Relaxed point defects in CuSc5O8 (F-43m)

Each is one defect in a periodic cell, named by the atoms that it adds and removes. Nearby atoms may have rearranged, and its site needn't be the most stable one. Unless it was free, the lattice is the bulk crystal's, which may come from another functional.

Sc in place of one O atom (Cu6O47Sc31, charge -1), relaxed in r2SCAN:
84
Lattice="8.8136 4.4068 -4.4068 4.4068 -8.8136 -4.4068 -4.4068 -4.4068 -8.8136" pbc="T T T"
O 7.675 -7.61 -16.405
Cu 4.201 -9.153 -14.574
O 5.529 -7.627 -14.589
O 7.588 -5.714 -14.378
Sc 5.5 -5.54 -14.394
Sc 7.575 -7.798 -14.313
O 5.393 -3.394 -14.265
Cu 8.77 -4.444 -13.223
Cu 0.349 -12.953 -13.058
Sc 3.624 -9.592 -12.3
O 7.709 -7.859 -12.158
O 5.401 -5.448 -12.225
O 3.308 -3.37 -12.19
O 1.246 -9.808 -12.149
O 10.019 -5.705 -12.127
Sc 3.246 -5.49 -12.074
Sc 5.471 -3.282 -12.119
O 7.543 -3.107 -12.146
Sc 1.061 -7.624 -12.023
O 5.526 -1.203 -11.973
O 3.165 -7.602 -11.944
O 1.181 -5.589 -11.94
Sc 6.568 -6.617 -11.05
Sc 2.016 -2.141 -10.983
Sc 2.016 -11.202 -10.82
O 5.631 -3.281 -10.067
Sc 7.724 -3.258 -10.086
O 7.527 -1.168 -10.064
O 3.381 -9.855 -9.978
O 1.205 -7.61 -9.953
O 3.202 -5.614 -10.001
Sc 9.952 -5.519 -10.045
O 7.788 -5.413 -10.002
O 9.88 -3.353 -10.002
Sc -0.988 -3.2 -9.989
Sc 1.098 -5.541 -9.859
Sc 5.461 -1.258 -9.853
O 5.441 -7.776 -9.817
Sc 3.279 -7.652 -9.847
O -1.049 -5.378 -9.836
O 3.298 -1.109 -9.788
O 1.116 -3.48 -9.744
O 5.278 0.855 -9.729
Cu 8.766 -0.043 -8.847
Cu 4.341 -4.463 -8.749
O 9.886 -5.331 -7.976
O 7.873 -3.28 -8.02
Sc 7.675 -5.476 -7.891
Sc 9.993 -3.211 -7.886
O 3.395 -7.817 -7.752
O -1.015 -3.159 -7.759
Sc 3.269 -10.01 -7.738
O 0.964 -5.451 -7.721
Sc -1.232 -5.437 -7.715
O 5.424 -1.161 -7.723
Sc 5.551 -7.682 -7.642
O 5.617 -5.608 -7.627
Sc 1.159 -3.36 -7.607
Sc 3.301 -1.197 -7.614
O 10.115 -1.161 -7.644
Sc 5.489 1.013 -7.641
O 7.564 1.141 -7.622
O 3.2 -3.261 -7.506
O 1.208 -1.26 -7.517
Sc 2.275 -6.558 -6.634
Sc 6.722 -2.397 -6.55
O 7.59 3.151 -5.716
O 5.707 -7.503 -5.613
Sc 5.592 -5.403 -5.563
O 3.203 -1.221 -5.555
O 5.579 1.209 -5.605
O 1.197 -3.202 -5.537
Sc 7.648 1.116 -5.522
O 3.426 -5.442 -5.377
Sc 3.263 -3.306 -5.421
Sc 1.165 -1.126 -5.435
O 7.781 -1.064 -5.419
O 5.341 -3.297 -5.321
Cu 4.427 0.022 -4.363
O 3.364 -3.401 -3.269
O 1.031 -1.037 -3.329
Sc 3.378 -5.557 -3.222
O 3.208 1.263 -3.225
Sc 2.187 -2.191 -2.138

Sc in place of one O atom (Cu6O47Sc31, charge -3), loosely relaxed in r2SCAN:
84
Lattice="8.8136 4.4068 -4.4068 4.4068 -8.8136 -4.4068 -4.4068 -4.4068 -8.8136" pbc="T T T"
O 7.669 -7.656 -16.415
O 5.547 -7.638 -14.604
Cu 4.161 -9.089 -14.55
O 7.575 -5.677 -14.355
Sc 5.519 -5.548 -14.407
Sc 7.608 -7.784 -14.323
O 5.389 -3.389 -14.274
Cu 8.777 -4.432 -13.136
Cu 0.418 -12.91 -13.028
Sc 3.545 -9.628 -12.289
O 1.284 -9.778 -12.18
O 7.716 -7.854 -12.153
O 5.401 -5.448 -12.228
O 3.307 -3.356 -12.193
O 7.545 -3.1 -12.152
Sc 1.083 -7.629 -12.061
O 10.024 -5.719 -12.145
Sc 3.25 -5.492 -12.076
Sc 5.472 -3.279 -12.13
O 5.501 -1.198 -11.96
O 3.212 -7.581 -11.929
O 1.186 -5.567 -11.948
Sc 6.563 -6.616 -11.052
Sc 2.006 -2.136 -10.991
Sc 2.003 -11.195 -10.79
Sc 9.946 -5.52 -10.051
O 5.649 -3.292 -10.091
Sc 7.73 -3.255 -10.09
O 7.53 -1.163 -10.071
O 3.378 -9.838 -9.957
O 1.205 -7.623 -9.97
O 3.182 -5.594 -10
O 7.79 -5.417 -10.006
O 9.892 -3.356 -10.023
Sc -0.981 -3.199 -10
Sc 3.274 -7.642 -9.853
Sc 1.074 -5.548 -9.874
O 5.44 -7.769 -9.81
O -1.064 -5.365 -9.836
Sc 5.449 -1.276 -9.848
O 3.282 -1.124 -9.781
O 1.114 -3.476 -9.748
O 5.28 0.815 -9.714
Cu 8.795 -0.176 -8.799
Cu 4.202 -4.6 -8.61
O 9.904 -5.343 -7.999
O 7.885 -3.272 -8.03
Sc 7.702 -5.455 -7.874
Sc 10.018 -3.2 -7.901
O 3.401 -7.82 -7.753
O -1.014 -3.158 -7.767
Sc 3.274 -10.015 -7.742
O 5.639 -5.6 -7.654
O 0.95 -5.45 -7.734
Sc -1.246 -5.408 -7.721
O 5.416 -1.177 -7.723
Sc 5.556 -7.667 -7.64
Sc 1.128 -3.346 -7.613
Sc 3.281 -1.199 -7.618
O 10.146 -1.159 -7.644
Sc 5.492 0.989 -7.642
O 7.576 1.133 -7.631
O 3.19 -3.261 -7.496
O 1.201 -1.228 -7.523
Sc 2.283 -6.541 -6.646
Sc 6.732 -2.403 -6.548
O 7.582 3.146 -5.727
O 5.705 -7.49 -5.621
Sc 5.612 -5.366 -5.564
O 3.186 -1.222 -5.553
O 5.584 1.199 -5.613
O 1.169 -3.196 -5.541
Sc 7.656 1.113 -5.528
O 3.422 -5.444 -5.371
Sc 3.235 -3.331 -5.402
O 5.306 -3.26 -5.356
Sc 1.156 -1.12 -5.448
O 7.778 -1.056 -5.419
Cu 4.409 0.008 -4.364
O 3.368 -3.394 -3.268
O 1.031 -1.027 -3.336
Sc 3.481 -5.572 -3.207
O 3.215 1.266 -3.234
Sc 2.193 -2.195 -2.148

Sc in place of one O atom (Cu6O47Sc31, charge +2, atomic moments summing to 0.8 μB), loosely relaxed in r2SCAN:
84
Lattice="8.8136 4.4068 -4.4068 4.4068 -8.8136 -4.4068 -4.4068 -4.4068 -8.8136" pbc="T T T"
O 7.628 -7.609 -16.415
Cu 4.165 -9.049 -14.585
O 5.525 -7.644 -14.542
O 7.565 -5.702 -14.389
Sc 5.48 -5.549 -14.391
Sc 7.579 -7.794 -14.319
O 5.414 -3.404 -14.279
Cu 0.321 -12.944 -12.967
O 1.268 -9.808 -12.163
Sc 3.627 -9.589 -12.233
O 7.696 -7.852 -12.177
O 5.4 -5.458 -12.238
O 3.355 -3.388 -12.212
O 10.009 -5.675 -12.091
Sc 3.265 -5.506 -12.094
Sc 5.52 -3.302 -12.137
O 7.568 -3.116 -12.071
Sc 1.075 -7.636 -12.019
O 1.198 -5.597 -11.961
O 5.566 -1.213 -11.989
O 3.189 -7.616 -11.939
Sc 6.545 -6.637 -11.063
Sc 2.138 -2.227 -11.07
Sc 2.03 -11.176 -10.805
O 5.621 -3.27 -10.06
O 3.403 -9.82 -9.977
O 3.2 -5.579 -10.007
Sc 9.959 -5.521 -10.015
O 7.774 -5.438 -9.989
Sc 7.7 -3.267 -10.03
O 7.54 -1.196 -10.029
O 1.212 -7.557 -9.949
Sc 1.126 -5.493 -9.888
O 9.855 -3.362 -9.933
Sc -1.059 -3.257 -9.946
Sc 5.449 -1.233 -9.895
O 5.442 -7.776 -9.782
Sc 3.292 -7.606 -9.821
O -1.04 -5.366 -9.827
O 1.046 -3.37 -9.791
O 3.286 -1.117 -9.828
O 5.271 0.871 -9.743
Cu 0.136 -8.99 -9.083
Cu 8.737 0.013 -8.873
Cu 4.425 -4.379 -8.782
Sc 7.637 -5.574 -7.949
O 9.821 -5.416 -7.866
O 7.799 -3.393 -7.866
Sc 9.97 -3.244 -7.835
O -1.012 -3.132 -7.758
Sc 3.262 -9.995 -7.72
O 3.381 -7.794 -7.735
Sc -1.187 -5.496 -7.686
O 0.995 -5.43 -7.737
Sc 3.276 -1.178 -7.655
O 5.396 -1.107 -7.75
Sc 5.522 -7.704 -7.613
O 5.626 -5.614 -7.582
Sc 1.149 -3.349 -7.597
O 10.082 -1.198 -7.648
Sc 5.459 1.053 -7.647
O 7.546 1.164 -7.643
O 3.193 -3.241 -7.538
O 1.183 -1.236 -7.519
Sc 2.238 -6.567 -6.601
Sc 6.622 -2.261 -6.625
O 7.575 3.158 -5.704
O 5.687 -7.522 -5.571
O 3.221 -1.219 -5.58
Sc 7.661 1.119 -5.553
O 5.583 1.214 -5.605
Sc 5.543 -5.462 -5.532
Sc 3.299 -3.287 -5.462
O 1.239 -3.207 -5.535
O 3.441 -5.44 -5.388
O 5.442 -3.352 -5.376
Sc 1.196 -1.128 -5.406
O 7.755 -1.059 -5.448
Cu 4.473 0.004 -4.385
O 3.386 -3.394 -3.304
O 1.031 -1.036 -3.316
Sc 3.318 -5.547 -3.228
O 3.199 1.23 -3.179
Sc 2.206 -2.202 -2.146

Sc in place of one O atom (Cu6O47Sc31, charge +4, atomic moments summing to 0.5 μB), loosely relaxed in r2SCAN:
84
Lattice="8.8136 4.4068 -4.4068 4.4068 -8.8136 -4.4068 -4.4068 -4.4068 -8.8136" pbc="T T T"
O 7.835 -7.509 -16.376
O 5.72 -7.49 -14.473
O 7.634 -5.528 -14.388
Sc 5.559 -5.444 -14.37
O 3.205 -10.009 -14.236
Cu 4.479 -8.723 -14.214
Sc 7.724 -7.602 -14.239
O 5.417 -3.342 -14.216
Cu 4.365 -0.849 -13.259
O 1.186 -9.885 -12.2
O 5.451 -5.429 -12.173
O 3.386 -3.412 -12.176
Sc 3.399 -9.815 -12.098
O 7.753 -7.765 -12.142
Sc 3.325 -5.537 -12.083
Sc 5.557 -3.329 -12.056
Sc 1.14 -12.027 -11.975
Sc 1.097 -7.635 -12.003
O 1.256 -5.604 -11.97
O 10.019 -5.639 -12.018
O 5.662 -0.976 -11.961
O 3.203 -7.762 -11.869
O 7.563 -3.116 -11.939
Sc 6.581 -6.607 -10.962
Sc 2.223 -2.21 -11.006
O 3.245 -5.555 -10.001
Sc 9.862 -5.555 -9.957
O 5.605 -3.198 -10.004
O 7.588 -1.188 -9.951
O 1.244 -7.506 -9.948
Sc 1.168 -5.453 -9.899
Sc -1.057 -3.346 -9.95
Sc 7.694 -3.252 -9.894
O 5.371 0.952 -9.898
Sc 3.318 -7.532 -9.768
O -0.998 -5.414 -9.775
O 7.754 -5.423 -9.801
O 9.862 -3.378 -9.841
O 1.046 -3.325 -9.768
Sc 5.502 -1.157 -9.822
O 3.327 -1.01 -9.802
O 5.445 -7.767 -9.724
Cu 0.445 -9.056 -9.106
Cu 4.488 -4.289 -8.671
O 9.869 -5.422 -7.782
O -1.096 -3.21 -7.783
Sc 10.059 -3.229 -7.768
Sc 3.257 -9.962 -7.682
O 3.389 -7.782 -7.69
Sc 7.702 -5.53 -7.725
O 1.059 -5.405 -7.723
O 7.845 -3.376 -7.74
Sc 3.239 -1.084 -7.677
O 5.385 -1.031 -7.742
Sc 5.528 1.114 -7.724
Sc 5.524 -7.693 -7.571
Sc -1.031 -5.552 -7.6
O 5.639 -5.614 -7.567
Sc 1.141 -3.312 -7.573
O 3.176 -3.147 -7.565
O 10.115 -1.21 -7.598
O 7.582 1.203 -7.593
O 1.034 -1.205 -7.448
Sc 6.624 -2.191 -6.612
Sc 2.218 -6.582 -6.542
O 7.513 3.173 -5.672
Sc 5.465 -5.45 -5.557
O 3.247 -1.155 -5.592
O 5.582 1.199 -5.637
O 1.29 -3.155 -5.52
Sc 3.349 -3.226 -5.5
Sc 7.626 1.053 -5.522
O 5.665 -7.544 -5.426
O 3.401 -5.384 -5.398
O 5.491 -3.345 -5.376
Sc 1.276 -1.081 -5.351
O 7.8 -1.058 -5.41
Cu -0.248 -4.024 -4.699
Cu 4.522 0.05 -4.326
O 3.414 -3.312 -3.327
O 1.024 -1.015 -3.27
Sc 3.284 -5.408 -3.226
O 3.193 1.23 -3.149
Sc 2.226 -2.191 -2.117

Sc in place of one O atom (Cu6O47Sc31, charge -2, atomic moments summing to 0.9 μB), loosely relaxed in r2SCAN:
84
Lattice="8.8136 4.4068 -4.4068 4.4068 -8.8136 -4.4068 -4.4068 -4.4068 -8.8136" pbc="T T T"
O 7.67 -7.629 -16.401
O 5.529 -7.633 -14.599
Cu 4.167 -9.115 -14.546
O 7.588 -5.703 -14.382
Sc 5.502 -5.547 -14.392
Sc 7.581 -7.801 -14.314
O 5.386 -3.397 -14.266
Cu 8.788 -4.445 -13.236
Cu 0.361 -12.939 -13.047
Sc 3.573 -9.629 -12.304
O 1.232 -9.785 -12.174
O 7.71 -7.858 -12.157
O 5.405 -5.447 -12.224
O 3.305 -3.361 -12.188
O 10.017 -5.704 -12.121
Sc 3.247 -5.497 -12.07
Sc 5.472 -3.278 -12.127
O 7.549 -3.119 -12.141
Sc 1.072 -7.633 -12.043
O 5.519 -1.201 -11.968
O 3.193 -7.589 -11.925
O 1.181 -5.578 -11.938
Sc 6.56 -6.625 -11.044
Sc 2.012 -2.143 -10.983
Sc 2.035 -11.194 -10.827
O 5.632 -3.285 -10.076
Sc 7.725 -3.265 -10.081
O 7.536 -1.171 -10.074
O 3.39 -9.844 -9.951
O 1.21 -7.618 -9.965
O 3.203 -5.603 -9.995
Sc 9.941 -5.525 -10.034
O 7.781 -5.421 -9.998
O 9.881 -3.358 -10.012
Sc -0.982 -3.224 -10.002
Sc 1.097 -5.545 -9.865
Sc 5.462 -1.256 -9.855
O 5.441 -7.777 -9.801
Sc 3.28 -7.642 -9.849
O -1.054 -5.386 -9.837
O 3.294 -1.121 -9.782
O 1.126 -3.486 -9.749
O 5.27 0.843 -9.728
Cu 8.773 -0.064 -8.841
Cu 4.348 -4.454 -8.75
O 9.895 -5.333 -7.975
O 7.877 -3.263 -8.027
Sc 7.69 -5.452 -7.871
Sc 10 -3.207 -7.894
O 3.401 -7.816 -7.751
O -0.996 -3.194 -7.775
Sc 3.267 -10.009 -7.732
O 0.972 -5.454 -7.729
Sc -1.226 -5.434 -7.723
O 5.426 -1.163 -7.724
Sc 5.554 -7.672 -7.633
O 5.624 -5.596 -7.628
Sc 1.147 -3.345 -7.62
Sc 3.292 -1.205 -7.612
O 10.119 -1.156 -7.638
Sc 5.487 1.008 -7.647
O 7.569 1.141 -7.623
O 3.204 -3.268 -7.5
O 1.21 -1.234 -7.505
Sc 2.277 -6.556 -6.636
Sc 6.719 -2.408 -6.545
O 7.582 3.146 -5.711
O 5.704 -7.505 -5.614
Sc 5.586 -5.386 -5.566
O 3.2 -1.221 -5.55
O 5.575 1.201 -5.611
O 1.183 -3.202 -5.545
Sc 7.645 1.107 -5.52
O 3.417 -5.446 -5.376
Sc 3.251 -3.315 -5.419
Sc 1.169 -1.125 -5.436
O 7.776 -1.066 -5.418
O 5.314 -3.273 -5.331
Cu 4.426 0.012 -4.356
O 3.356 -3.391 -3.274
O 1.027 -1.027 -3.329
Sc 3.405 -5.555 -3.222
O 3.214 1.272 -3.228
Sc 2.184 -2.195 -2.141

Sc in place of one Cu atom (Cu12O104Sc66, charge +2), relaxed in r2SCAN:
182
Lattice="13.2204 0 -4.4068 4.4068 -13.2204 0 0 4.4068 -13.2204" pbc="T T T"
Sc 13.218 4.406 -17.623
O 14.248 -1.027 -16.592
O 12.191 1.055 -16.595
Sc 14.294 -7.684 -16.494
O 16.463 -7.656 -16.465
Sc 12.081 -1.13 -16.491
O 14.44 -5.631 -16.42
Sc 11.012 -6.608 -15.421
Sc 10.983 2.171 -15.392
O 14.441 -7.608 -14.442
O 7.584 -5.632 -14.425
O 10.02 -3.209 -14.43
O 12.001 -1.211 -14.428
O 5.606 1.209 -14.434
O 7.594 3.195 -14.426
Sc 5.528 3.273 -14.351
O 9.832 -7.782 -14.25
Sc 7.73 -7.684 -14.349
Sc 16.493 -7.685 -14.295
Sc 14.338 -5.527 -14.338
O 12.19 -5.444 -14.257
O 14.251 -3.38 -14.253
Sc 12.09 -3.285 -14.343
Sc 9.924 -1.142 -14.335
Sc 7.676 1.116 -14.333
O 12.189 3.376 -14.276
O 7.771 -1.038 -14.245
O 9.825 1.013 -14.231
Cu 13.208 -8.814 -13.204
Cu 8.812 -4.407 -13.199
Cu 4.418 -0.011 -13.206
Cu 13.207 -0.019 -13.211
O 7.751 -7.788 -12.191
O 16.592 -7.785 -12.195
O 5.429 -5.468 -12.193
O 14.25 -5.443 -12.193
O 3.371 -3.386 -12.185
O 12.186 -3.378 -12.191
O 9.836 -1.04 -12.181
O 7.772 1.027 -12.18
O 5.424 3.374 -12.188
Sc 16.489 -9.949 -12.095
Sc 9.935 -7.681 -12.084
Sc 3.273 -5.488 -12.087
Sc 12.09 -5.531 -12.095
Sc 5.537 -3.285 -12.082
Sc 14.341 -3.285 -12.093
Sc 7.681 -1.129 -12.089
Sc 1.127 1.075 -12.085
Sc 9.925 1.112 -12.081
O 1.156 3.244 -12.058
Sc 3.323 3.274 -12.088
O 14.427 -10.03 -12.016
O 11.997 -7.603 -12.014
O 10.017 -5.617 -12.004
O 7.599 -3.202 -12
O 5.608 -1.222 -12.006
O 14.425 -1.211 -12.004
O 3.18 1.221 -12.011
O 12.004 1.207 -12.005
Sc 6.633 -6.584 -10.985
Sc 15.419 -6.609 -11.013
Sc 2.2 -2.207 -11.01
Sc 11.015 -2.208 -11.021
Sc 6.606 2.2 -11.011
O 7.584 -10.021 -10.035
O 16.41 -10.025 -10.029
O 10.016 -7.598 -10.022
O 3.197 -5.632 -10.035
O 12.011 -5.614 -10.025
O 5.617 -3.202 -10.02
O 14.431 -3.2 -10.02
O 7.595 -1.207 -10.017
O 1.202 1.222 -10.032
O 10.021 1.212 -10.012
Sc 5.533 -9.944 -9.889
Sc 14.332 -9.932 -9.945
O 5.43 -7.789 -9.867
Sc 12.09 -7.686 -9.941
Sc 9.945 -5.525 -9.927
Sc 7.692 -3.273 -9.926
Sc 5.525 -1.129 -9.933
Sc 3.283 1.119 -9.931
Sc 12.083 1.128 -9.939
O 12.18 -9.843 -9.849
O 14.245 -7.778 -9.847
O 7.795 -5.425 -9.826
O 9.85 -3.367 -9.833
O 3.365 -1.029 -9.847
O 12.186 -1.033 -9.835
O 5.428 1.031 -9.845
Cu 8.814 -8.803 -8.809
Cu 4.421 -4.41 -8.806
Cu 13.208 -4.41 -8.816
Cu 8.806 -0.013 -8.811
O 5.435 -9.848 -7.787
O 14.231 -9.829 -7.795
O 12.179 -7.778 -7.785
O 9.85 -5.432 -7.769
O 7.787 -3.368 -7.768
O 5.43 -1.032 -7.781
O 3.368 1.032 -7.784
O 12.192 1.029 -7.755
Sc 12.076 -9.933 -7.695
Sc 5.537 -7.683 -7.681
Sc 14.331 -7.678 -7.693
Sc 7.69 -5.526 -7.675
Sc 9.934 -3.285 -7.686
Sc 3.277 -1.128 -7.688
Sc 12.089 -1.129 -7.731
Sc 5.528 1.122 -7.685
O 10.01 -10.027 -7.603
O 7.6 -7.602 -7.601
O 5.618 -5.621 -7.604
O 14.432 -5.608 -7.599
O 3.192 -3.199 -7.611
O 12.014 -3.18 -7.583
O 10.038 -1.205 -7.584
O 7.601 1.212 -7.602
Sc 6.611 -11.02 -6.61
Sc 15.39 -10.989 -6.638
Sc 11.01 -6.62 -6.605
Sc 6.599 -2.203 -6.61
O 12.005 -10.025 -5.619
O 5.614 -7.614 -5.62
O 14.425 -7.601 -5.615
O 7.601 -5.624 -5.608
O 10.037 -3.181 -5.607
O 3.191 -1.218 -5.615
O 12.058 -1.159 -5.561
O 5.618 1.205 -5.613
Sc 12.088 -12.088 -5.539
Sc 9.933 -9.942 -5.533
Sc 7.687 -7.694 -5.529
Sc 5.529 -5.54 -5.529
Sc 14.348 -5.535 -5.536
Sc 3.287 -3.295 -5.544
Sc 12.088 -3.329 -5.531
Sc 1.129 -1.138 -5.533
Sc 9.888 -1.129 -5.532
O 14.273 -12.192 -5.431
O 7.774 -9.855 -5.431
O 16.595 -9.871 -5.433
O 9.84 -7.789 -5.434
O 3.376 -5.447 -5.44
O 12.187 -5.432 -5.435
O 5.441 -3.383 -5.442
O 14.246 -3.352 -5.43
O 7.786 -1.032 -5.435
O 1.028 1.03 -5.429
Cu 4.375 -8.82 -4.405
Cu 13.205 -8.811 -4.404
Cu 8.81 -4.419 -4.405
Cu 4.407 -0.017 -4.417
O 12.191 -12.189 -3.372
O 9.837 -9.852 -3.371
O 7.775 -7.792 -3.369
O 5.44 -5.446 -3.376
O 3.389 -3.39 -3.388
O 9.866 -1.028 -3.375
Sc 5.536 -12.09 -3.328
Sc 7.69 -9.937 -3.284
Sc 9.934 -7.691 -3.281
Sc 3.287 -5.539 -3.285
Sc 5.539 -3.293 -3.291
Sc 7.683 -1.134 -3.272
O 1.025 -1.027 -3.349
O 7.588 -12.018 -3.182
O 5.61 -10.038 -3.183
O 3.188 -7.609 -3.191
O 12.007 -7.6 -3.196
O 10.019 -5.618 -3.191
O 7.608 -3.196 -3.189
O 5.618 -1.214 -3.197
Sc 6.61 -6.611 -2.202
Sc 2.227 -2.233 -2.231
O 5.562 -12.063 -1.159
O 3.195 -5.621 -1.207
Sc 5.532 -9.894 -1.131
Sc 3.269 -7.688 -1.128
O 5.432 -7.793 -1.028
O 3.346 -1.029 -1.027

Cu in place of one Sc atom (Cu14O104Sc64, charge -2), relaxed in r2SCAN:
182
Lattice="13.2204 0 -4.4068 4.4068 -13.2204 0 0 4.4068 -13.2204" pbc="T T T"
O 14.247 -1.036 -16.597
O 12.186 1.029 -16.594
Sc 14.354 -7.679 -16.493
Sc 12.096 -1.123 -16.5
O 16.406 -7.605 -16.422
O 14.427 -5.617 -16.414
Sc 11.017 -6.608 -15.422
Sc 11.017 2.206 -15.423
Sc 16.552 -7.678 -14.354
O 14.43 -7.602 -14.433
O 7.611 -5.61 -14.44
O 10.024 -3.196 -14.433
O 12.007 -1.212 -14.43
O 5.619 1.208 -14.434
O 7.604 3.196 -14.432
O 9.861 -7.786 -14.267
Sc 7.684 -7.679 -14.298
Sc 14.353 -5.541 -14.349
O 12.188 -5.435 -14.254
Sc 12.094 -3.288 -14.342
Sc 9.934 -1.129 -14.343
O 7.783 -1.028 -14.256
O 9.845 1.03 -14.252
Sc 7.686 1.128 -14.342
Sc 5.525 3.286 -14.34
O 14.248 -3.371 -14.25
O 12.175 3.362 -14.25
Cu 4.426 -8.799 -13.202
Cu 13.215 -8.792 -13.207
Cu 8.81 -4.412 -13.199
Cu 4.417 -0.007 -13.191
Cu 13.228 -0.005 -13.22
O 7.843 -7.844 -12.251
O 16.581 -7.784 -12.176
O 5.376 -5.378 -12.249
O 14.252 -5.435 -12.186
O 3.36 -3.359 -12.192
O 12.192 -3.37 -12.189
O 9.847 -1.028 -12.19
O 7.785 1.035 -12.19
O 5.452 3.359 -12.192
Sc 16.507 -9.932 -12.102
Sc 9.89 -7.684 -12.089
Sc 3.329 -5.536 -12.086
Sc 12.086 -5.539 -12.091
Sc 5.538 -3.332 -12.09
Sc 14.345 -3.289 -12.097
Sc 7.679 -1.134 -12.087
Sc 1.133 1.133 -12.085
Sc 9.939 1.126 -12.093
Sc 3.273 3.331 -12.087
O 14.429 -10.026 -12.009
O 12.011 -7.6 -12.007
O 10.033 -5.613 -12.017
O 7.608 -3.186 -12.016
O 5.62 -1.21 -12.007
O 14.434 -1.214 -12.009
O 3.194 1.208 -12.008
O 12.008 1.209 -12.009
O 1.205 3.185 -12.014
Cu 6.583 -6.635 -11.038
Sc 15.423 -6.609 -11.02
Sc 2.205 -2.204 -11.015
Sc 11.014 -2.205 -11.017
Sc 6.608 2.202 -11.015
O 7.609 -10.033 -10.016
O 16.416 -10.024 -10.022
O 10.034 -7.609 -10.019
O 3.187 -5.608 -10.016
O 12.01 -5.618 -10.026
O 5.611 -3.188 -10.02
O 14.432 -3.197 -10.024
O 7.6 -1.209 -10.025
O 1.212 1.206 -10.023
O 10.025 1.21 -10.022
Sc 5.541 -9.891 -9.943
Sc 14.348 -9.935 -9.941
Sc 12.087 -7.68 -9.947
Sc 9.886 -5.54 -9.948
Sc 7.68 -3.335 -9.947
Sc 5.536 -1.135 -9.946
Sc 3.277 1.132 -9.947
Sc 12.098 1.128 -9.941
O 12.193 -9.849 -9.844
O 5.379 -7.843 -9.786
O 14.255 -7.783 -9.843
O 7.842 -5.379 -9.787
O 9.859 -3.36 -9.841
O 3.374 -1.034 -9.842
O 12.19 -1.032 -9.845
O 5.441 1.031 -9.841
Cu 8.813 -8.801 -8.817
Cu 4.424 -4.412 -8.817
Cu 13.198 -4.415 -8.819
Cu 8.806 -0.025 -8.818
O 5.434 -9.86 -7.767
O 14.25 -9.845 -7.782
O 12.192 -7.783 -7.779
O 9.859 -5.434 -7.769
O 7.786 -3.361 -7.768
O 5.438 -1.03 -7.777
O 3.377 1.027 -7.777
O 12.187 1.031 -7.786
Sc 12.092 -9.936 -7.692
Sc 5.538 -7.682 -7.739
Sc 14.346 -7.687 -7.689
Sc 7.68 -5.54 -7.742
Sc 9.935 -3.285 -7.692
Sc 3.286 -1.127 -7.695
Sc 12.099 -1.121 -7.685
Sc 5.531 1.123 -7.694
O 10.024 -10.026 -7.604
O 7.607 -7.608 -7.595
O 5.61 -5.611 -7.596
O 14.431 -5.616 -7.603
O 3.196 -3.198 -7.604
O 12.013 -3.19 -7.598
O 10.03 -1.207 -7.598
O 7.605 1.212 -7.603
Sc 6.612 -11.015 -6.611
Sc 15.426 -11.017 -6.61
Sc 11.015 -6.61 -6.614
Sc 6.61 -2.207 -6.612
O 12.008 -10.021 -5.619
O 5.62 -7.6 -5.618
O 14.429 -7.602 -5.619
O 7.601 -5.619 -5.617
O 10.03 -3.19 -5.615
O 3.197 -1.213 -5.619
O 12.014 -1.205 -5.613
O 5.62 1.212 -5.62
Sc 12.098 -12.091 -5.53
Sc 9.932 -9.935 -5.533
O 16.581 -9.842 -5.452
Sc 7.681 -7.683 -5.542
Sc 5.539 -5.541 -5.542
Sc 14.348 -5.534 -5.53
Sc 3.284 -3.286 -5.536
Sc 12.098 -3.276 -5.529
Sc 1.128 -1.124 -5.531
Sc 9.943 -1.121 -5.529
O 14.249 -12.187 -5.441
O 7.785 -9.846 -5.441
O 9.85 -7.782 -5.437
O 3.372 -5.437 -5.436
O 12.188 -5.437 -5.438
O 5.437 -3.373 -5.435
O 14.251 -3.379 -5.44
O 7.783 -1.03 -5.439
O 1.031 1.028 -5.443
Cu 4.434 -8.805 -4.405
Cu 13.225 -8.817 -4.389
Cu 8.807 -4.417 -4.426
Cu 4.404 0.004 -4.401
O 12.185 -12.189 -3.379
O 9.85 -9.843 -3.38
O 7.785 -7.779 -3.376
O 5.436 -5.436 -3.373
O 3.375 -3.375 -3.377
O 1.033 -1.035 -3.379
O 9.841 -1.034 -3.376
Sc 5.542 -12.087 -3.274
Sc 7.68 -9.943 -3.275
Sc 9.933 -7.69 -3.283
Sc 3.285 -5.534 -3.28
Sc 5.534 -3.283 -3.281
Sc 7.687 -1.122 -3.279
O 7.604 -12.008 -3.201
O 5.619 -10.027 -3.199
O 3.194 -7.601 -3.198
O 12.007 -7.6 -3.194
O 10.024 -5.616 -3.196
O 7.605 -3.195 -3.197
O 5.619 -1.213 -3.2
Sc 6.611 -6.612 -2.205
Sc 2.203 -2.204 -2.202
O 5.615 -12.016 -1.222
O 3.194 -5.615 -1.212
Sc 5.541 -9.947 -1.075
Sc 3.287 -7.695 -1.12
O 5.435 -7.769 -1.046
O 3.378 -1.046 -1.047
